Relaxed point defects in ZnMoO4 (P-1)

Each is one defect in a periodic cell, named by the atoms that it adds and removes. Nearby atoms may have rearranged, and its site needn't be the most stable one. Unless it was free, the lattice is the bulk crystal's, which may come from another functional.

Sb in place of one Mo atom (Mo11O48SbZn12, charge +1), loosely relaxed in r2SCAN:
72
Lattice="-5.1471 -8.2396 -0.0003 -4.1528 1.6767 -9.1001 8.7619 -8.0463 -0.0199" pbc="T T T"
O 0.251 -10.442 -8.891
O 0.041 -7.519 -8.361
O 0.098 -4.162 -8.432
O -1.705 -1.977 -8.436
Zn -4.703 -4.099 -8.296
Zn 2.069 -4.048 -8.299
O -6.858 -4.654 -8.092
O -7.035 -7.665 -7.895
O -2.716 -4.518 -7.94
O -1.134 -12.638 -7.836
Mo 0.394 -11.717 -7.727
Mo -1.306 -3.463 -7.658
O -4.741 -5.786 -7.182
O 1.874 -5.756 -6.93
O -3.16 -10.871 -6.767
Mo 0.426 -6.801 -6.836
Sb -6.489 -6.189 -6.687
Zn -2.936 -6.125 -6.651
O -4.91 -2.727 -6.745
O -2.836 -8.053 -6.584
O -6.335 -8.151 -6.531
O 3.81 -7.905 -6.521
Zn 3.76 -5.966 -6.435
O -0.998 -5.825 -6.264
O 0.586 -10.972 -6.16
O 0.54 -13.749 -6.125
O -1.059 -3.151 -5.894
Mo -2.989 -9.538 -5.658
Mo 3.982 -9.425 -5.654
O 0.716 -8.07 -5.694
O -3.172 -5.107 -4.753
O -3.215 -1.381 -4.837
O -1.543 -9.719 -4.695
O -6.048 -5.429 -4.741
Zn 0.534 -9.766 -4.612
O 3.636 -5.041 -4.593
Zn -1.268 -1.658 -4.642
O -4.411 -9.388 -4.509
Zn -1.106 -4.84 -4.452
O 2.698 -9.512 -4.383
Zn 0.513 -13.097 -4.272
O 0.843 -4.957 -4.11
Mo -4.564 -5.232 -3.658
O -1.34 -6.611 -3.392
O 0.654 -11.476 -3.254
Mo 2.378 -5.069 -3.294
O -1.245 -3.313 -3.159
O 5.701 -6.412 -3.101
O -1.276 -0.591 -2.877
O 0.496 -8.801 -2.837
O -4.425 -6.677 -2.679
O 4.124 -11.897 -2.647
Zn -4.357 -8.646 -2.613
Zn 2.568 -8.537 -2.601
O 2.467 -6.614 -2.438
Mo -0.958 -7.86 -2.254
Mo 6.031 -7.826 -2.15
O 2.584 -3.732 -2.19
O 4.504 -8.781 -2.124
O -2.476 -8.813 -1.943
Mo 0.891 -11.101 -1.481
Mo -0.943 -2.901 -1.441
O 2.34 -10.06 -1.248
O 0.523 -1.87 -1.216
Zn 4.325 -10.445 -0.874
O 6.365 -10.201 -0.821
O -0.484 -7.094 -0.799
O 1.258 -12.588 -0.683
Zn -2.594 -10.465 -0.686
O -0.527 -10.408 -0.734
O 6.459 -7.254 -0.59
O -0.666 -4.367 -0.563

Sb in place of one Mo atom (Mo11O48SbZn12, charge +3, atomic moments summing to 1.7 μB), loosely relaxed in r2SCAN:
72
Lattice="-5.1471 -8.2396 -0.0003 -4.1528 1.6767 -9.1001 8.7619 -8.0463 -0.0199" pbc="T T T"
O -7.4 -7.519 -8.726
O 0.339 -10.39 -8.453
O -0.031 -7.524 -8.462
Sb -5.809 -6.64 -8.467
O 0.002 -4.248 -8.485
O -1.728 -2 -8.404
Zn 2.015 -4.091 -8.295
O -6.805 -4.757 -8.209
Zn -4.683 -3.936 -8.128
O -2.821 -4.534 -7.837
O -0.926 -12.812 -7.699
Mo -1.351 -3.515 -7.667
Mo 0.556 -11.845 -7.574
O -4.841 -5.981 -7.038
O 1.783 -5.786 -6.987
Mo 0.374 -6.897 -6.911
O -3.151 -10.999 -6.8
O -5.197 -2.601 -6.824
O -2.943 -8.147 -6.688
O 3.855 -7.825 -6.353
Zn -3.012 -6.175 -6.447
Zn 3.624 -5.947 -6.417
O -1.029 -5.954 -6.249
O 0.754 -8.233 -5.871
O -0.999 -3.193 -5.925
O 0.766 -11.522 -5.82
O -6.774 -7.614 -5.819
O 1.098 -14.832 -5.741
Mo -2.999 -9.626 -5.735
Mo 3.912 -9.426 -5.633
O -3.244 -1.582 -4.963
O -1.479 -9.742 -4.867
O -3.245 -5.072 -4.753
Zn 0.558 -9.841 -4.679
O 3.858 -5.022 -4.688
O -4.427 -9.482 -4.594
Zn -1.005 -4.772 -4.575
Zn -1.311 -1.79 -4.552
O 2.674 -9.55 -4.318
O 2.677 -12.982 -4.162
Zn 0.713 -12.875 -4.164
O 1.019 -4.725 -4.163
O -1.192 -6.454 -3.496
Mo -4.489 -5.094 -3.442
Mo 2.549 -5.025 -3.399
O -1.402 -3.376 -3.204
O 5.6 -6.263 -3.05
O 0.424 -11.302 -2.97
O -1.371 -0.476 -3.001
O 0.485 -8.71 -2.901
Zn -4.458 -8.58 -2.765
Zn 2.658 -8.527 -2.599
O -4.387 -6.655 -2.619
O 2.458 -6.609 -2.643
Mo -0.981 -7.799 -2.47
O -2.425 -8.783 -2.422
O 4.507 -11.858 -2.283
Mo 6.034 -7.68 -2.15
O 2.859 -3.791 -2.186
O 4.567 -8.717 -2.076
O 0.498 -1.982 -1.599
Mo -0.968 -3.013 -1.502
Mo 0.719 -10.841 -1.275
O 2.274 -10.001 -1.23
Zn 2.299 -2.465 -0.864
Zn 4.435 -10.504 -0.835
O 6.477 -10.238 -0.73
O -0.784 -7.185 -0.737
O 6.573 -7.111 -0.604
O -0.542 -4.464 -0.64
O 0.986 -12.309 -0.448
O -0.666 -9.874 -0.426

Sb in place of one Mo atom (Mo11O48SbZn12, atomic moments summing to 0.9 μB), loosely relaxed in r2SCAN:
72
Lattice="-5.1471 -8.2396 -0.0003 -4.1528 1.6767 -9.1001 8.7619 -8.0463 -0.0199" pbc="T T T"
O -6.979 -7.456 -8.483
O -0.031 -7.335 -8.462
O -1.784 -1.992 -8.459
O 0.071 -10.096 -8.357
O 0.004 -4.189 -8.394
O -6.841 -4.654 -8.309
Zn -4.889 -4.171 -8.302
Zn 2.062 -4.065 -8.271
O -1.144 -12.743 -7.835
O -2.888 -4.503 -7.809
Sb 0.464 -11.769 -7.617
Mo -1.412 -3.473 -7.646
Mo -6.581 -6.751 -6.967
O -4.997 -5.905 -6.97
O 1.845 -5.748 -6.951
Mo 0.362 -6.753 -6.891
O -3.233 -10.848 -6.814
O -5.05 -2.7 -6.84
O -2.971 -7.998 -6.536
O 3.85 -7.89 -6.546
Zn -3.091 -6.057 -6.495
Zn 3.798 -5.963 -6.52
O 0.696 -13.943 -6.245
O -1.055 -5.815 -6.231
O -6.314 -8.101 -5.905
O 0.684 -8.112 -5.859
O -1.086 -3.096 -5.923
O 0.753 -11.362 -5.777
Mo -2.996 -9.543 -5.683
Mo 3.928 -9.447 -5.712
O -3.278 -1.531 -4.915
O -1.475 -9.728 -4.846
Zn 0.548 -9.765 -4.695
O -3.2 -5.1 -4.695
O 3.709 -5.043 -4.703
Zn -1.259 -1.523 -4.717
Zn 0.706 -12.973 -4.453
O -4.315 -9.528 -4.438
O 2.661 -9.506 -4.42
Zn -1.105 -4.814 -4.438
O 2.737 -13.104 -4.217
O 0.901 -4.897 -4.2
Mo -4.474 -5.169 -3.408
Mo 2.448 -5.082 -3.414
O -1.247 -6.514 -3.281
O 5.645 -6.387 -3.27
O -1.289 -3.301 -3.182
O 0.538 -11.516 -3.13
O 0.515 -8.797 -2.917
O -1.303 -0.566 -2.908
Zn -4.362 -8.654 -2.609
Zn 2.598 -8.584 -2.609
O -4.39 -6.72 -2.572
O 2.479 -6.65 -2.596
O 4.482 -11.922 -2.264
O 2.686 -3.791 -2.258
O -2.401 -8.867 -2.151
O 4.54 -8.791 -2.176
Mo -0.91 -7.867 -2.25
Mo 6.003 -7.752 -2.248
Mo -0.945 -2.95 -1.466
Mo 0.887 -11.12 -1.424
O 2.366 -10.086 -1.29
O 0.548 -1.94 -1.321
Zn -2.575 -10.552 -0.851
Zn 4.373 -10.508 -0.776
O -0.524 -10.392 -0.681
O 6.423 -10.236 -0.743
O -0.458 -7.263 -0.703
O 6.384 -7.156 -0.68
O 1.263 -12.596 -0.608
O -0.622 -4.445 -0.649

Sb in place of one Mo atom (Mo11O48SbZn12, charge +2, atomic moments summing to 0.8 μB), loosely relaxed in r2SCAN:
72
Lattice="-5.1471 -8.2396 -0.0003 -4.1528 1.6767 -9.1001 8.7619 -8.0463 -0.0199" pbc="T T T"
O 0.239 -10.425 -8.896
O 0.082 -4.059 -8.456
O -1.783 -1.918 -8.448
O 0.027 -7.534 -8.33
Zn -4.623 -4.101 -8.31
Zn 2.053 -4.03 -8.286
O -6.832 -4.572 -8.005
O -6.925 -7.582 -7.877
O -2.691 -4.523 -7.937
O -1.12 -12.648 -7.848
Mo 0.347 -11.668 -7.718
Mo -1.325 -3.398 -7.669
O -4.707 -5.871 -7.199
O 1.864 -5.74 -6.961
Mo 0.433 -6.808 -6.821
O -3.132 -10.878 -6.746
O -6.457 -8.063 -6.672
Zn -2.888 -6.132 -6.67
O -4.856 -2.785 -6.702
O -2.875 -8.063 -6.57
O 3.819 -7.951 -6.611
Sb -6.449 -5.961 -6.598
Zn 3.742 -6.01 -6.487
O -0.987 -5.83 -6.25
O 0.522 -13.833 -6.086
O 0.507 -10.976 -6.137
O -1.061 -3.127 -5.911
Mo 4.023 -9.429 -5.673
O 0.747 -8.053 -5.665
Mo -2.999 -9.542 -5.634
O -3.155 -1.305 -4.885
O 2.709 -13.34 -4.754
O -3.171 -5.1 -4.763
O -1.551 -9.68 -4.666
Zn 0.521 -9.747 -4.598
O 3.614 -5.11 -4.645
O -4.433 -9.398 -4.495
Zn -1.266 -1.771 -4.512
O 2.739 -9.499 -4.402
Zn -1.107 -4.876 -4.437
Zn 0.436 -13.088 -4.245
O 0.833 -4.997 -4.167
Mo -4.533 -5.181 -3.642
O -1.353 -6.624 -3.375
O 0.648 -11.466 -3.256
Mo 2.36 -5.124 -3.349
O 5.73 -6.408 -3.103
O -1.26 -3.349 -3.139
O 0.487 -8.807 -2.816
O -1.264 -0.609 -2.819
O -4.433 -6.638 -2.683
O 4.212 -11.853 -2.633
Zn -4.361 -8.624 -2.602
Zn 2.569 -8.56 -2.609
O 2.439 -6.642 -2.463
O 2.6 -3.773 -2.272
Mo -0.966 -7.866 -2.236
O 4.509 -8.77 -2.12
Mo 6.033 -7.814 -2.132
O -2.486 -8.821 -1.928
Mo 0.89 -11.103 -1.48
Mo -0.953 -2.898 -1.417
O 2.338 -10.059 -1.249
O 0.533 -1.895 -1.22
Zn -2.587 -10.594 -0.872
Zn 4.325 -10.407 -0.864
O 6.372 -10.183 -0.793
O -0.498 -7.091 -0.785
O 1.279 -12.582 -0.684
O -0.544 -10.435 -0.73
O 6.438 -7.226 -0.573
O -0.684 -4.356 -0.538

Sn in place of one Mo atom (Mo11O48SnZn12, charge -2), loosely relaxed in r2SCAN:
72
Lattice="-5.1471 -8.2396 -0.0003 -4.1528 1.6767 -9.1001 8.7619 -8.0463 -0.0199" pbc="T T T"
O -7.035 -7.45 -8.544
O -0.042 -7.196 -8.519
O -1.786 -1.987 -8.46
O -0.017 -9.949 -8.365
O 0.025 -4.157 -8.371
Zn -4.944 -4.222 -8.287
O -6.824 -4.745 -8.201
Zn 2.139 -4.083 -8.244
O -2.859 -4.508 -7.852
O -1.155 -12.795 -7.835
Sn 0.444 -11.662 -7.671
Mo -1.406 -3.465 -7.639
Mo -6.574 -6.745 -7.033
O -4.952 -5.92 -6.979
Mo 0.336 -6.736 -6.905
O 1.814 -5.759 -6.878
O -3.289 -10.85 -6.79
O -4.942 -2.709 -6.843
O 3.766 -7.902 -6.635
Zn 3.857 -5.958 -6.553
O -2.914 -7.999 -6.546
Zn -3.087 -6.055 -6.508
O -1.069 -5.783 -6.219
O 0.741 -14.202 -6.133
O -6.154 -8.16 -6.071
O 0.626 -8.124 -5.899
O -1.117 -3.083 -5.903
Mo 3.951 -9.416 -5.753
O 0.769 -11.41 -5.738
Mo -3.006 -9.539 -5.684
O -3.243 -1.381 -4.955
O -1.509 -9.771 -4.832
Zn 0.541 -9.796 -4.79
Zn -1.232 -1.428 -4.785
O -3.198 -5.097 -4.701
O 3.677 -5.074 -4.693
Zn 0.73 -12.951 -4.512
O 2.701 -9.491 -4.454
O -4.311 -9.505 -4.419
Zn -1.113 -4.792 -4.442
O 2.754 -13.1 -4.144
O 0.887 -4.866 -4.149
Mo -4.442 -5.164 -3.384
Mo 2.45 -5.088 -3.398
O -1.255 -6.5 -3.285
O 5.63 -6.343 -3.22
O -1.321 -3.293 -3.178
O 0.508 -11.571 -3.051
O 0.499 -8.79 -3
O -1.293 -0.517 -2.944
Zn 2.592 -8.601 -2.658
Zn -4.37 -8.642 -2.592
O 2.465 -6.665 -2.586
O -4.346 -6.71 -2.525
O 4.546 -11.894 -2.285
Mo -0.901 -7.879 -2.285
Mo 5.992 -7.742 -2.26
O -2.396 -8.876 -2.184
O 4.544 -8.797 -2.215
O 2.717 -3.803 -2.235
Mo -0.953 -2.966 -1.468
Mo 0.883 -11.125 -1.393
O 0.551 -1.967 -1.352
O 2.351 -10.065 -1.334
Zn -2.563 -10.542 -0.847
Zn 4.355 -10.479 -0.74
O -0.528 -10.359 -0.664
O 6.446 -10.212 -0.744
O -0.421 -7.294 -0.741
O 6.35 -7.19 -0.673
O -0.647 -4.471 -0.653
O 1.263 -12.587 -0.551

Sn in place of one Mo atom (Mo11O48SnZn12), loosely relaxed in r2SCAN:
72
Lattice="-5.1471 -8.2396 -0.0003 -4.1528 1.6767 -9.1001 8.7619 -8.0463 -0.0199" pbc="T T T"
O 0.251 -10.394 -8.85
O -1.384 -2.102 -8.506
O 0.023 -7.467 -8.397
O 0.142 -4.453 -8.317
Zn -4.737 -4.123 -8.259
Zn 2.088 -4.086 -8.334
O -6.906 -4.646 -8.198
O -2.709 -4.441 -7.93
O -1.144 -12.588 -7.815
Mo 0.42 -11.71 -7.724
O -7.091 -7.926 -7.748
Mo -1.213 -3.557 -7.611
O -4.725 -5.754 -7.174
Mo 0.395 -6.732 -6.879
O 1.917 -5.793 -6.914
O -3.264 -10.849 -6.836
Sn -6.499 -6.27 -6.695
O -4.933 -2.734 -6.693
O -2.773 -8.046 -6.643
O 3.774 -7.91 -6.574
Zn -2.978 -6.105 -6.592
O -6.125 -8.31 -6.539
Zn 3.791 -5.953 -6.415
O 0.706 -10.982 -6.152
O -1.043 -5.777 -6.249
O 0.518 -13.726 -6.121
O 0.639 -8.022 -5.755
O -1.071 -3.12 -5.845
Mo -2.986 -9.529 -5.729
Mo 3.947 -9.398 -5.657
Zn -1.26 -1.368 -4.941
O -1.531 -9.795 -4.799
O -3.245 -1.317 -4.847
Zn 0.527 -9.731 -4.665
O -3.2 -5.114 -4.705
O 2.701 -13.469 -4.629
O -4.365 -9.321 -4.547
O 3.638 -5.039 -4.546
O 2.659 -9.454 -4.383
Zn -1.123 -4.801 -4.441
Zn 0.563 -13.105 -4.28
O 0.845 -4.958 -4.148
Mo -4.581 -5.233 -3.584
O -1.345 -6.611 -3.398
Mo 2.357 -5.06 -3.284
O 0.62 -11.482 -3.242
O 5.685 -6.478 -3.15
O -1.225 -3.441 -3.023
O -1.278 -0.636 -2.978
O 0.477 -8.796 -2.88
O 4.117 -11.881 -2.579
Zn -4.365 -8.659 -2.624
Zn 2.546 -8.521 -2.592
O -4.434 -6.686 -2.603
O 2.43 -6.602 -2.414
Mo -0.96 -7.852 -2.256
Mo 6.043 -7.882 -2.198
O 2.533 -3.713 -2.187
O 4.481 -8.783 -2.131
O -2.476 -8.803 -1.952
Mo 0.849 -11.079 -1.486
Mo -0.939 -2.891 -1.378
O 2.311 -10.06 -1.254
O 0.54 -1.848 -1.197
Zn 4.318 -10.456 -0.893
O 6.356 -10.127 -0.851
O -0.551 -10.318 -0.767
O -0.46 -7.073 -0.814
O 1.151 -12.576 -0.669
O 6.52 -7.259 -0.664
Zn -2.605 -10.459 -0.617
O -0.682 -4.299 -0.397

Sn in place of one Mo atom (Mo11O48SnZn12, charge +2), loosely relaxed in r2SCAN:
72
Lattice="-5.1471 -8.2396 -0.0003 -4.1528 1.6767 -9.1001 8.7619 -8.0463 -0.0199" pbc="T T T"
O -1.442 -2.049 -8.632
O -7.081 -7.526 -8.389
O -0.132 -7.302 -8.449
O -0.097 -10.064 -8.263
O 0.024 -4.452 -8.303
Zn 2.068 -4.161 -8.322
O -6.994 -4.134 -8.327
Zn -4.942 -4.083 -8.133
Sn -5.108 -7.294 -7.868
O -2.843 -4.384 -7.865
O -1.003 -12.74 -7.737
Mo -1.315 -3.488 -7.682
Mo 0.362 -11.568 -7.55
O -2.322 0.102 -7.097
O 1.826 -5.715 -7.003
O -3.353 -7.995 -6.922
Mo 0.309 -6.684 -6.909
O -3.222 -10.911 -6.757
O -4.936 -5.659 -6.846
O -5.057 -2.554 -6.801
O -6.183 -8.448 -6.465
Zn 3.68 -5.917 -6.472
O 3.839 -7.779 -6.399
Zn -3.108 -5.705 -6.304
O -1.157 -5.935 -6.079
O 0.758 -8.055 -5.951
O -1.068 -3.135 -5.936
O 0.671 -11.374 -5.756
Mo -3.069 -9.462 -5.833
Mo 3.917 -9.358 -5.629
O -1.495 -9.392 -5.097
O -3.286 -1.462 -4.838
Zn -1.285 -1.55 -4.799
Zn 0.545 -9.627 -4.741
O 3.818 -4.991 -4.732
O -4.309 -9.421 -4.538
O -3.192 -4.964 -4.482
O 2.603 -9.47 -4.363
Zn 0.715 -12.85 -4.289
O 0.948 -4.976 -4.298
Zn -1.071 -4.844 -4.345
O 2.683 -12.884 -4.073
Mo 2.484 -5.06 -3.479
O 5.677 -6.407 -3.429
Mo -4.536 -5.09 -3.271
O -1.264 -3.337 -3.12
O -1.255 -6.432 -3.007
O -1.321 -0.589 -3.016
O 0.387 -11.472 -2.9
O 0.419 -8.74 -2.873
Zn -4.454 -8.63 -2.634
Zn 2.637 -8.529 -2.606
O -4.494 -6.705 -2.561
O 2.536 -6.597 -2.614
O 2.631 -3.719 -2.372
Mo 6.034 -7.719 -2.339
O -2.455 -8.894 -2.187
O 4.57 -8.737 -2.133
Mo -0.987 -7.886 -2.137
O 4.439 -11.941 -2.039
Mo -0.961 -3.016 -1.401
Mo 0.858 -11.026 -1.275
O 2.333 -10.036 -1.288
O 0.472 -1.903 -1.326
Zn -2.786 -10.61 -0.907
O 6.508 -7.057 -0.815
Zn 4.397 -10.416 -0.728
O 6.413 -10.318 -0.657
O -0.545 -4.499 -0.596
O 1.234 -12.467 -0.419
O -0.541 -10.171 -0.431
O -0.657 -7.508 -0.418

Sn in place of one Mo atom (Mo11O48SnZn12, charge +4), loosely relaxed in r2SCAN:
72
Lattice="-5.1471 -8.2396 -0.0003 -4.1528 1.6767 -9.1001 8.7619 -8.0463 -0.0199" pbc="T T T"
O -0.075 -4.116 -8.657
O -7.118 -7.33 -8.56
O 0.037 -7.306 -8.584
O 0.097 -10.126 -8.523
O -7.018 -4.386 -8.408
Zn -4.992 -4.15 -8.364
O -1.93 -1.977 -8.445
Zn 2.086 -4.038 -8.159
O -1.107 -12.695 -7.976
O -2.958 -4.496 -7.83
Mo 0.364 -11.639 -7.739
Mo -1.53 -3.459 -7.685
O -3.278 -10.742 -7.006
Mo -6.67 -6.818 -6.973
Mo 0.389 -6.726 -6.993
Zn 3.888 -6.17 -7.011
O -5.189 -5.818 -7.001
O 1.915 -5.728 -6.988
O 3.864 -8.044 -6.831
O -4.992 -2.836 -6.822
O -2.969 -7.918 -6.597
Zn -3.256 -6.04 -6.553
O -0.982 -5.704 -6.368
O 0.606 -14.067 -6.186
O -6.255 -8.233 -6.087
O 0.685 -11.323 -5.994
O -1.117 -3.125 -6.004
O 0.641 -8.068 -5.944
Mo -2.999 -9.489 -5.803
Mo 3.954 -9.494 -5.816
O -1.474 -9.72 -5.004
O -3.261 -1.479 -4.976
Zn 0.522 -9.709 -4.811
O -3.259 -5.144 -4.756
Zn -1.22 -1.539 -4.817
Zn 0.911 -12.879 -4.633
O 2.63 -9.475 -4.564
Zn -1.289 -4.841 -4.561
O -4.297 -9.517 -4.538
O 2.723 -13.13 -4.064
O -1.042 -6.445 -3.423
Mo -4.432 -5.166 -3.363
O 0.433 -11.452 -3.317
O -1.119 -3.333 -3.332
O 5.381 -6.348 -3.143
O -1.251 -0.387 -3.1
O 0.564 -8.821 -2.886
Zn -4.253 -8.61 -2.76
Zn 2.568 -8.644 -2.775
O 1.963 -4.739 -2.746
O -4.287 -6.69 -2.507
O 4.502 -8.846 -2.362
O 4.63 -11.889 -2.284
O -2.326 -8.8 -2.287
Mo 6.016 -7.924 -2.295
Mo -0.862 -7.783 -2.323
O 3.06 -4.007 -2.055
O 2.729 -6.786 -2.009
O 1.611 -5.813 -1.909
Mo 0.793 -11.01 -1.629
Sn 4.334 -5.553 -1.565
Mo -0.904 -2.894 -1.613
O 0.641 -1.977 -1.514
O 2.34 -10.196 -1.371
O 6.486 -9.891 -1.134
O 0.834 -12.711 -0.927
Zn 4.425 -10.451 -0.874
Zn -2.608 -10.419 -0.821
O -0.574 -10.317 -0.792
O -0.557 -7.178 -0.742
O 6.172 -7.146 -0.748
O -0.804 -4.298 -0.629

Sn in place of one Mo atom (Mo11O48SnZn12, charge -1, atomic moments summing to 0.8 μB), loosely relaxed in r2SCAN:
72
Lattice="-5.1471 -8.2396 -0.0003 -4.1528 1.6767 -9.1001 8.7619 -8.0463 -0.0199" pbc="T T T"
O -0.023 -10.085 -8.51
O -6.979 -7.463 -8.531
O -0.06 -7.291 -8.507
O -1.793 -1.991 -8.451
O -6.78 -4.726 -8.352
O 0.009 -4.17 -8.379
Zn -4.889 -4.216 -8.289
Zn 2.093 -4.076 -8.257
O -1.196 -12.776 -7.84
O -2.862 -4.519 -7.828
Sn 0.49 -11.846 -7.603
Mo -1.411 -3.467 -7.635
Mo -6.547 -6.772 -7.015
Mo 0.329 -6.769 -6.907
O -4.969 -5.892 -6.946
O 1.797 -5.778 -6.911
O -3.293 -10.836 -6.805
O -4.973 -2.707 -6.827
O 3.799 -7.9 -6.609
O -2.966 -7.995 -6.524
Zn -3.091 -6.049 -6.483
Zn 3.817 -5.967 -6.547
O 0.75 -14.071 -6.228
O -1.063 -5.824 -6.207
O -6.205 -8.157 -6.003
O 0.636 -8.172 -5.93
O -1.114 -3.109 -5.895
O 0.791 -11.357 -5.75
Mo -3.028 -9.542 -5.673
Mo 3.949 -9.424 -5.731
O -3.249 -1.418 -4.927
O -1.513 -9.757 -4.848
Zn 0.537 -9.793 -4.716
O -3.201 -5.08 -4.676
O 3.703 -5.041 -4.716
Zn -1.243 -1.487 -4.736
Zn 0.725 -12.934 -4.501
O -4.329 -9.533 -4.403
O 2.692 -9.482 -4.438
Zn -1.106 -4.786 -4.434
O 2.749 -13.104 -4.157
O 0.902 -4.839 -4.18
Mo -4.458 -5.162 -3.375
Mo 2.459 -5.055 -3.421
O -1.24 -6.478 -3.266
O 5.643 -6.344 -3.267
O -1.316 -3.29 -3.154
O 0.523 -11.531 -3.078
O 0.499 -8.783 -2.969
O -1.297 -0.528 -2.914
Zn 2.572 -8.561 -2.658
Zn -4.365 -8.648 -2.589
O 2.472 -6.629 -2.609
O -4.361 -6.715 -2.542
Mo -0.902 -7.859 -2.265
Mo 5.994 -7.723 -2.277
O 2.72 -3.778 -2.253
O 4.499 -11.911 -2.233
O -2.391 -8.863 -2.169
O 4.535 -8.777 -2.229
Mo 0.895 -11.115 -1.403
Mo -0.947 -2.96 -1.442
O 2.353 -10.038 -1.321
O 0.548 -1.949 -1.324
Zn 4.367 -10.383 -0.872
Zn -2.564 -10.544 -0.849
O -0.52 -10.394 -0.654
O 6.43 -10.241 -0.703
O -0.393 -7.301 -0.723
O 6.334 -7.162 -0.692
O 1.315 -12.577 -0.577
O -0.603 -4.457 -0.643

Sn in place of one Mo atom (Mo11O48SnZn12, charge +1, atomic moments summing to 0.8 μB), loosely relaxed in r2SCAN:
72
Lattice="-5.1471 -8.2396 -0.0003 -4.1528 1.6767 -9.1001 8.7619 -8.0463 -0.0199" pbc="T T T"
O 0.206 -10.384 -8.819
O -1.646 -2.011 -8.541
O 0.036 -7.469 -8.395
O 0.122 -4.224 -8.406
Zn -4.671 -4.147 -8.301
Zn 2.084 -4.041 -8.289
O -6.858 -4.536 -8.082
O -6.96 -7.662 -8.015
O -2.681 -4.522 -7.987
O -1.123 -12.65 -7.877
Mo 0.367 -11.685 -7.699
Mo -1.286 -3.47 -7.69
O -4.684 -5.837 -7.216
Mo 0.424 -6.78 -6.863
O 1.888 -5.758 -6.941
O -6.485 -8.167 -6.84
O -3.131 -10.9 -6.719
O -4.841 -2.757 -6.715
O -2.864 -8.085 -6.583
O 3.819 -7.942 -6.624
Zn -2.925 -6.133 -6.648
Sn -6.457 -6.026 -6.605
Zn 3.773 -5.989 -6.481
O -1.017 -5.836 -6.261
O 0.486 -13.776 -6.099
O 0.541 -11.014 -6.092
O -1.076 -3.137 -5.928
O 0.718 -8.07 -5.751
Mo 4.026 -9.412 -5.681
Mo -2.994 -9.548 -5.628
O -3.152 -1.284 -4.887
O 2.709 -13.337 -4.652
O -1.548 -9.67 -4.65
O -3.186 -5.105 -4.735
Zn 0.542 -9.732 -4.629
O 3.59 -5.058 -4.619
O -4.44 -9.393 -4.505
Zn -1.268 -1.783 -4.539
O 2.738 -9.474 -4.411
Zn -1.135 -4.897 -4.438
Zn 0.465 -13.052 -4.288
O 0.808 -5.035 -4.16
Mo -4.551 -5.175 -3.598
O -1.363 -6.655 -3.395
Mo 2.341 -5.101 -3.336
O 0.639 -11.465 -3.234
O 5.687 -6.392 -3.129
O -1.255 -3.355 -3.149
O 0.516 -8.792 -2.865
O -1.283 -0.602 -2.854
O 4.207 -11.835 -2.586
Zn -4.388 -8.611 -2.61
Zn 2.581 -8.534 -2.611
O -4.446 -6.636 -2.634
O 2.473 -6.615 -2.437
Mo -0.972 -7.904 -2.265
O 2.537 -3.721 -2.282
Mo 6.024 -7.796 -2.169
O 4.521 -8.783 -2.133
O -2.518 -8.823 -1.969
Mo 0.871 -11.055 -1.479
Mo -0.945 -2.932 -1.418
O 2.339 -10.04 -1.255
O 0.501 -1.88 -1.216
Zn 4.329 -10.439 -0.88
Zn -2.615 -10.544 -0.84
O -0.556 -10.305 -0.792
O 6.375 -10.25 -0.778
O -0.503 -7.119 -0.825
O 1.184 -12.525 -0.629
O 6.452 -7.222 -0.611
O -0.624 -4.393 -0.554

Sn in place of one Mo atom (Mo11O48SnZn12, charge +3, atomic moments summing to 0.9 μB), loosely relaxed in r2SCAN:
72
Lattice="-5.1471 -8.2396 -0.0003 -4.1528 1.6767 -9.1001 8.7619 -8.0463 -0.0199" pbc="T T T"
O -0.153 -7.297 -8.458
O -1.694 -1.866 -8.519
O -0.008 -4.176 -8.446
O -6.99 -4.149 -8.355
O -0.097 -10.079 -8.273
Zn 2.029 -4.133 -8.323
O -7.097 -7.334 -8.225
Zn -4.955 -4.068 -8.122
Sn -4.967 -7.258 -7.974
O -2.836 -4.385 -7.875
O -1.022 -12.757 -7.774
Mo -1.378 -3.379 -7.706
Mo 0.353 -11.596 -7.579
O 1.745 -5.694 -7.02
O -2.224 0.299 -7.023
O -3.35 -8.032 -6.935
Mo 0.291 -6.747 -6.892
O -4.924 -5.675 -6.865
O -5.029 -2.556 -6.801
O -3.208 -10.926 -6.743
Zn 3.62 -5.924 -6.521
O -6.225 -8.3 -6.428
O 3.858 -7.783 -6.422
Zn -3.096 -5.672 -6.299
O -1.152 -5.955 -6.091
O 0.774 -8.126 -5.962
O -1.064 -3.114 -5.96
O 0.666 -11.42 -5.783
Mo -3.08 -9.486 -5.806
Mo 3.929 -9.356 -5.631
O -1.515 -9.401 -5.06
O -3.261 -1.436 -4.856
Zn 0.547 -9.697 -4.754
O 3.814 -5.042 -4.768
O -4.343 -9.449 -4.532
O -3.175 -4.927 -4.489
Zn -1.325 -1.798 -4.547
O 2.617 -9.493 -4.372
Zn 0.719 -12.894 -4.318
O 0.946 -4.978 -4.292
Zn -1.061 -4.881 -4.347
O 2.691 -12.912 -4.093
Mo 2.494 -5.116 -3.508
O 5.671 -6.435 -3.434
Mo -4.529 -5.079 -3.283
O -1.272 -6.468 -3.055
O -1.238 -3.34 -3.124
O 0.418 -11.492 -2.939
O 0.384 -8.789 -2.901
O -1.31 -0.608 -2.928
O 2.519 -6.656 -2.662
Zn -4.459 -8.617 -2.618
Zn 2.651 -8.568 -2.616
O -4.463 -6.69 -2.568
O 2.711 -3.807 -2.37
Mo 6.019 -7.726 -2.317
O -2.472 -8.92 -2.163
Mo -0.996 -7.912 -2.181
O 4.419 -11.915 -2.058
O 4.575 -8.772 -2.119
Mo -0.935 -3.025 -1.376
Mo 0.851 -11.048 -1.308
O 2.289 -10.019 -1.276
O 0.504 -1.917 -1.281
Zn 2.396 -2.439 -1.022
O 6.456 -7.048 -0.795
Zn 4.4 -10.422 -0.718
O 6.438 -10.366 -0.616
O -0.522 -4.521 -0.61
O 1.273 -12.468 -0.455
O -0.605 -7.525 -0.461
O -0.612 -10.242 -0.438
